Relaxed structures: amorphous B50N50 at 2.152 g/cm³

A learned potential made each cell by melting and quenching, and DFT then relaxed it at 0 K.

A cell of the glass, at a fixed density (B50N50), relaxed in r2SCAN+rVV10:
100
Lattice="9.8562 0 0 0 9.8562 0 0 0 9.8562" pbc="T T T"
B 9.732 4.688 0.35
N 8.4 2.225 0.47
B 4.47 3.804 0.518
N 0.957 5.655 0.507
B 3.629 1.337 0.649
B 4.073 6.387 0.729
N 8.632 9.347 0.657
B 2.14 9.026 0.907
B 8.882 1.017 1.106
N 3.414 9.754 1.082
N 4.52 2.424 1.185
N 4.41 5.057 1.316
N 4.819 7.555 1.3
B 6.292 7.558 1.26
B 7.944 3.274 1.443
N 8.776 4.462 1.424
B 0.644 6.804 1.356
N 1.745 7.818 1.699
B 4.45 8.95 1.739
N 9.18 6.873 1.885
B 8.582 8.225 2.134
B 8.465 5.641 2.188
N 9.709 1.239 2.32
B 5.452 2.293 2.305
N 6.712 3.194 2.263
N 7.064 8.133 2.296
B 1.141 1.187 2.811
B 4.342 5.262 2.824
N 5.167 9.557 2.83
B 2.188 7.104 2.939
B 6.493 4.353 3.103
N 7.439 5.441 3.22
N 3.368 6.223 3.32
B 6.383 8.905 3.301
N 9.168 8.929 3.317
B 4.932 1.037 3.434
B 9.297 0.419 3.535
N 2.1 0.917 3.611
N 5.188 4.583 3.804
N 1.359 6.687 4.092
B 2.466 5.751 4.349
B 8.353 8.308 4.329
B 7.493 6.071 4.518
B 0.055 6.311 4.572
N 7.081 9.073 4.563
B 2.864 0.476 4.711
N 8.629 6.989 4.714
N 4.306 0.93 4.794
N 8.823 1.022 4.785
N 9.835 4.926 5.014
B 7.448 0.533 5.079
B 1.079 4.035 5.192
N 2.426 4.55 5.155
B 9.267 2.284 5.32
B 5.386 4.95 5.256
N 0.799 2.676 5.599
N 6.597 5.66 5.59
N 8.236 3.218 5.784
N 2.422 9.437 5.805
B 5.172 0.731 5.938
N 6.581 1.292 5.932
B 8.78 4.531 5.923
B 3.28 3.996 6.187
N 1.112 8.823 6.332
N 4.607 4.506 6.418
B 7.456 2.294 6.606
B 1.595 2.242 6.731
B 3.444 8.97 6.68
N 8.492 5.46 7.032
B 7.086 5.607 6.992
N 4.72 9.645 6.954
N 2.749 3.02 7.123
B 1.527 7.553 7.174
B 0.478 9.817 7.192
N 2.935 7.792 7.346
N 1.205 1.153 7.577
B 5.019 4.632 7.848
N 7.966 1.99 7.92
B 9.586 5.361 7.971
N 0.937 6.354 7.984
B 5.565 9.031 7.981
B 7.908 0.518 8.132
N 9.192 9.575 8.095
N 6.175 5.49 8.16
B 3.347 2.833 8.434
B 3.759 7.284 8.359
N 5.128 7.715 8.393
N 6.817 9.53 8.592
B 6.142 6.8 8.829
B 1.814 0.884 8.859
B 8.624 2.83 8.947
N 4.348 3.806 8.887
N 9.439 4.129 8.888
B 1.773 6.105 9.222
N 2.886 1.737 9.312
N 3.17 6.489 9.403
B 9.713 9.386 9.432
B 7.445 8.737 9.649
N 1.272 9.609 9.699
N 7.044 7.349 9.844

A cell of the glass, at a fixed density (B50N50), relaxed in r2SCAN+rVV10:
100
Lattice="9.8562 0 0 0 9.8562 0 0 0 9.8562" pbc="T T T"
B 2.599 0.914 0.044
N 7.943 1.117 0.103
N 6.686 3.283 0.117
B 7.44 8.296 0.087
N 2.628 9.362 0.356
N 4.574 7.808 0.479
B 2.298 3.184 0.674
B 6.939 0.588 0.976
N 1.017 7.538 1.013
N 3.27 4.195 1.06
N 6.666 9.042 1.06
N 2.244 1.798 1.16
B 1.635 8.847 1.216
B 6.053 2.885 1.323
B 5.302 8.698 1.426
N 6.098 1.499 1.688
N 5.442 3.927 2.189
B 0.478 6.839 2.165
B 4.038 3.966 2.297
N 1.209 9.705 2.29
B 2.048 1.022 2.379
N 8.943 6.925 2.562
N 4.776 9.445 2.59
B 5.4 0.925 2.78
B 6.509 4.309 3.058
B 8.377 5.697 3.064
N 1.354 6.108 3.124
N 6.943 5.656 3.332
B 3.559 9.451 3.325
N 9.228 4.627 3.533
B 1.263 8.874 3.467
N 2.922 0.957 3.554
N 7.291 3.201 3.607
N 3.387 3.481 3.565
B 2.53 6.698 3.712
B 3.784 2.078 3.822
B 8.861 7.74 3.801
N 2.674 8.298 3.828
B 0.7 4.981 3.894
N 5.181 1.749 3.969
N 0.191 8.472 4.229
B 8.522 3.581 4.253
B 6.252 2.614 4.433
B 2.697 4.375 4.448
B 6.753 6.622 4.403
N 3.287 5.793 4.489
N 7.861 7.48 4.754
N 1.336 4.178 4.962
N 5.541 6.806 5.152
B 4.468 5.841 5.309
B 2.89 8.46 5.358
N 8.938 3.007 5.516
B 0.418 8.645 5.666
N 6.395 2.958 5.831
B 5.471 8.111 5.782
B 0.53 3.25 5.861
N 4.16 8.751 5.87
B 7.712 2.353 6.205
B 7.941 8.096 6.169
N 1.747 8.439 6.192
N 4.521 4.76 6.29
N 9.104 9.067 6.323
N 6.571 8.747 6.436
B 5.31 3.512 6.538
N 7.621 1.098 6.878
B 6.4 0.242 6.954
B 8.897 0.323 7.112
N 1.018 2.651 7.082
N 8.406 6.952 7.236
B 4.177 9.194 7.274
B 3.844 4.398 7.528
N 5.061 0.497 7.57
B 1.982 8.154 7.614
N 4.529 3.036 7.658
B 9.73 6.639 7.758
B 4.239 1.655 7.963
B 9.802 2.188 8.083
N 3.336 8.398 8.125
B 1.931 2.488 8.238
N 0.207 5.255 8.225
N 9.737 0.76 8.266
B 7.526 6.489 8.255
N 0.844 7.639 8.314
B 8.831 4.459 8.474
N 2.971 5.112 8.507
N 2.91 1.457 8.572
N 8.81 3.047 8.647
B 1.508 4.7 8.644
N 7.563 5.119 8.658
N 6.746 7.327 9.157
B 8.9 0.229 9.347
N 1.54 3.38 9.324
B 6.455 4.598 9.417
B 7.799 2.474 9.501
N 5.218 5.408 9.592
B 0.259 7.929 9.61
B 3.527 8.44 9.565
B 3.803 4.925 9.742
B 5.483 6.83 9.651
N 8.842 8.671 9.689

A cell of the glass, at a fixed density (B50N50), relaxed in r2SCAN+rVV10:
100
Lattice="9.8562 0 0 0 9.8562 0 0 0 9.8562" pbc="T T T"
B 0.922 0.575 0.086
N 1.074 2.041 0.08
N 5.332 1.694 0.339
N 2.275 4.318 0.25
B 8.15 6.143 0.409
B 2.808 8.67 0.55
B 9.791 2.747 0.608
B 2.207 2.83 0.581
B 8.45 0.549 0.657
N 8.682 7.537 0.663
B 1.152 5.048 0.872
N 1.815 9.604 0.901
N 0.002 4.168 0.992
N 8.65 1.935 1.059
B 4.324 1.997 1.088
B 7.35 8.233 1.248
N 7.366 9.652 1.277
N 1.148 6.454 1.505
N 3.072 2.222 1.635
B 0.106 7.431 1.616
N 7.864 5.443 1.66
N 3.428 7.802 1.685
N 6.29 7.404 1.764
B 8.808 4.427 1.976
B 1.188 9.62 2.219
B 6.439 0.404 2.292
B 6.735 6.113 2.288
B 8.125 2.282 2.366
B 2.371 7.066 2.35
B 4.928 8.076 2.35
N 0.249 8.575 2.541
N 5.296 9.531 2.765
N 6.986 1.605 2.956
B 2.529 1.793 2.982
N 8.778 3.422 3.029
N 1.435 0.798 3.161
N 5.14 3.406 3.564
N 6.236 5.7 3.558
B 6.335 2.569 3.799
N 2.297 6.907 3.856
N 4.78 7.632 3.93
B 9.518 8.507 3.864
B 6.149 4.366 4.02
B 4.801 9.272 4.135
N 3.003 2.371 4.198
B 6.085 6.954 4.286
B 0.623 0.753 4.385
B 8.489 3.643 4.417
B 4.075 3.271 4.498
B 3.596 6.957 4.532
N 9.554 7.15 4.469
N 9.31 9.728 4.64
N 7.076 3.503 4.701
B 1.153 6.85 4.787
N 7.144 7.35 5.139
N 4.38 0.045 5.236
B 8.484 6.733 5.303
N 1.033 1.636 5.437
B 2.433 1.905 5.438
N 9.503 3.819 5.479
B 8.396 0.33 5.766
B 9.759 2.385 5.817
N 4.132 3.89 5.851
N 3.763 6.388 5.854
N 1.377 6.761 6.231
N 8.657 1.631 6.324
B 4.562 5.23 6.306
B 7.005 8.196 6.349
N 7.211 9.599 6.354
B 4.152 0.557 6.498
B 8.892 4.47 6.613
N 8.824 5.983 6.599
N 3.214 1.731 6.666
B 2.637 6.358 6.778
B 3.732 3.05 6.989
B 0.205 6.856 7.076
B 6.389 0.378 7.435
B 7.91 2.278 7.36
N 5.456 5.359 7.415
N 8.277 3.679 7.648
N 6.976 7.489 7.594
N 4.988 9.829 7.661
B 5.802 6.71 7.919
B 8.178 6.681 7.886
N 6.868 1.581 8.094
N 2.739 5.997 8.238
N 9.507 7.562 8.15
N 3.877 3.621 8.344
B 5.219 4.263 8.374
B 4.44 8.808 8.477
B 7.498 4.358 8.644
N 4.882 7.4 8.714
B 3.465 7.162 8.755
B 2.941 4.664 8.878
N 7.904 5.7 8.987
N 3.03 8.559 8.967
B 6.145 2.267 9.209
N 6.292 3.75 9.155
B 9.305 8.364 9.321
N 9.469 9.786 9.628

A cell of the glass, at a fixed density (B50N50), relaxed in r2SCAN+rVV10:
100
Lattice="9.8562 0 0 0 9.8562 0 0 0 9.8562" pbc="T T T"
B 9.166 6.268 0.119
N 7.154 4.363 0.226
N 2.164 0.286 0.848
N 5.717 0.425 0.801
B 3.695 2.651 0.815
B 2.591 5.03 0.845
B 6.734 9.196 0.789
N 9.602 1.073 0.942
N 2.468 3.548 0.923
B 7.178 5.482 1.164
B 4.785 5.751 1.159
N 8.372 6.27 1.281
B 0.883 0.265 1.435
N 3.504 5.691 1.84
N 6.054 6.089 1.778
B 9.631 2.09 1.926
B 4.981 0.811 1.996
N 6.963 8.575 2.038
N 4.179 2.038 2.056
B 2.047 3.222 2.338
N 8.424 2.645 2.387
B 9.065 6.171 2.476
B 6.427 7.326 2.493
N 1.035 2.263 2.704
N 0.748 9.617 2.828
B 3.651 5.015 3.132
N 5.127 0.069 3.203
N 0.092 7.015 3.213
B 6.448 9.179 3.304
B 3.747 2.527 3.351
B 8.317 3.75 3.362
N 2.961 3.782 3.366
N 8.894 5.048 3.423
B 1.055 1.007 3.541
B 7.747 1.816 3.483
B 0.592 8.344 3.525
N 6.118 7.658 3.863
N 7.391 0.5 4.014
N 4.595 5.554 4.204
B 9.635 5.979 4.243
N 7.494 3.018 4.269
B 4.732 0.592 4.439
B 4.988 7.074 4.465
N 3.977 1.801 4.554
N 1.214 0.977 4.944
N 1.04 8.322 4.899
B 5.383 4.923 5.096
B 6.806 0.748 5.286
B 6.893 3.053 5.51
N 4.293 7.707 5.54
N 0.212 5.992 5.596
B 1.246 9.554 5.571
N 5.465 0.081 5.673
B 1.129 7.134 5.72
B 3.533 2.296 5.842
B 1.146 2.074 5.915
N 6.304 4.382 5.92
N 2.246 2.979 6.069
B 5.309 8.58 6.145
N 6.766 1.842 6.211
B 9.832 4.931 6.605
B 3.546 6.993 6.59
N 2.117 7.17 6.772
B 5.543 1.199 6.928
N 0.109 1.89 6.941
N 8.62 4.171 6.884
N 4.319 2.04 6.983
B 7.28 4.815 6.952
N 1.321 9.524 7.02
B 2.287 3.954 7.129
N 6.11 8.125 7.251
N 1.088 4.625 7.504
N 4.369 6.346 7.538
B 0.312 0.565 7.558
B 9.056 2.843 7.554
B 5.773 6.743 7.597
B 1.929 8.365 7.572
N 3.419 4.063 8.003
N 6.758 5.712 7.961
N 5.866 0.539 8.223
B 4.049 2.764 8.191
B 6.54 9.116 8.273
B 4.04 5.264 8.472
N 9.34 0.129 8.632
N 8.674 2.601 8.932
B 0.893 4.964 8.875
N 2.36 8.211 8.962
B 6.274 5.056 9.192
B 8.9 8.687 9.184
B 5.366 1.11 9.446
N 9.439 4.951 9.45
B 1.411 7.17 9.428
N 9.809 7.482 9.442
N 7.399 8.726 9.408
B 9.096 1.308 9.49
N 4.416 2.247 9.468
B 8.444 3.922 9.552
N 4.914 5.316 9.644
N 1.857 5.78 9.694
B 2.369 9.275 9.8

A cell of the glass, at a fixed density (B50N50), relaxed in r2SCAN+rVV10:
100
Lattice="9.8562 0 0 0 9.8562 0 0 0 9.8562" pbc="T T T"
B 6.349 4.421 0.042
B 7.921 2.901 0.092
N 6.328 5.876 0.239
B 0.335 6.202 0.165
B 5.018 9.366 0.162
B 1.41 4.083 0.305
B 2.897 6.187 0.305
B 5.314 6.933 0.277
B 5.03 2.047 0.487
N 8.905 5.795 0.617
B 8.371 0.692 0.808
N 5.64 3.338 0.759
N 1.581 5.548 0.853
N 3.972 6.8 1.011
N 3.783 1.851 1.161
N 1.594 2.999 1.238
N 3.971 9.254 1.153
B 3.177 0.572 1.333
N 7.734 9.435 1.314
B 0.949 1.65 1.441
N 8.282 3.469 1.458
N 9.44 1.442 1.618
B 3.024 3.015 1.58
B 8.883 4.725 1.64
N 1.798 0.496 1.661
B 3.424 8.012 1.668
B 5.181 3.601 2.136
N 3.793 4.036 2.196
B 8.619 2.354 2.346
B 1.297 5.292 2.29
B 1.301 9.171 2.345
B 8.381 8.939 2.429
N 2.257 8.063 2.576
N 0.002 4.954 2.721
N 9.837 8.972 2.826
B 3.527 5.044 3.189
N 2.287 5.658 3.255
N 5.827 3.325 3.385
B 1.794 6.999 3.482
N 7.996 7.958 3.501
N 8 1.95 3.604
B 9.443 7.875 3.656
B 6.629 2.218 3.888
B 9.757 5.509 4.048
N 0.489 6.902 4.167
N 4.473 5.192 4.257
B 5.214 3.99 4.511
B 7.04 7.765 4.52
B 8.7 1.366 4.799
N 6.028 8.813 4.844
N 6.043 1.449 4.984
N 9.088 4.833 5.127
N 3.817 7.409 5.127
B 6.705 0.182 5.174
N 9.78 2.2 5.285
B 4.401 6.135 5.305
B 4.686 8.619 5.255
N 7.185 6.71 5.457
N 8.111 0.305 5.611
B 9.347 3.547 5.787
B 8.109 5.636 5.804
N 5.268 3.536 5.868
B 0.975 1.701 6.12
B 5.824 2.253 6.142
N 3.803 9.349 6.144
B 3.1 8.089 6.185
N 1.524 0.389 6.374
B 6.404 6.055 6.524
N 5.007 5.836 6.626
B 2.984 0.48 6.701
N 1.631 2.786 6.809
B 4.668 4.439 6.834
B 0.965 8.984 6.834
N 7.482 5.236 7.02
N 1.944 7.884 7.03
B 8.288 9.535 6.956
N 9.194 3.568 7.269
N 9.472 8.775 7.328
B 2.938 2.72 7.372
N 6.045 1.883 7.526
N 3.535 1.466 7.59
B 0.699 3.452 7.674
N 3.574 4.005 7.661
B 8.014 4.229 7.837
N 7.196 9.544 7.939
B 4.891 1.408 8.111
B 1.814 7.081 8.199
B 2.632 4.834 8.318
B 9.268 7.784 8.379
B 6.848 1.019 8.565
N 2.894 6.198 8.704
N 1.348 4.152 8.761
B 6.936 8.409 8.779
N 0.569 7.106 8.941
N 7.966 7.417 8.879
N 7.412 3.915 9.065
N 5.394 0.87 9.457
N 7.913 1.543 9.547
N 5.671 8.201 9.526
B 7.727 6.347 9.799
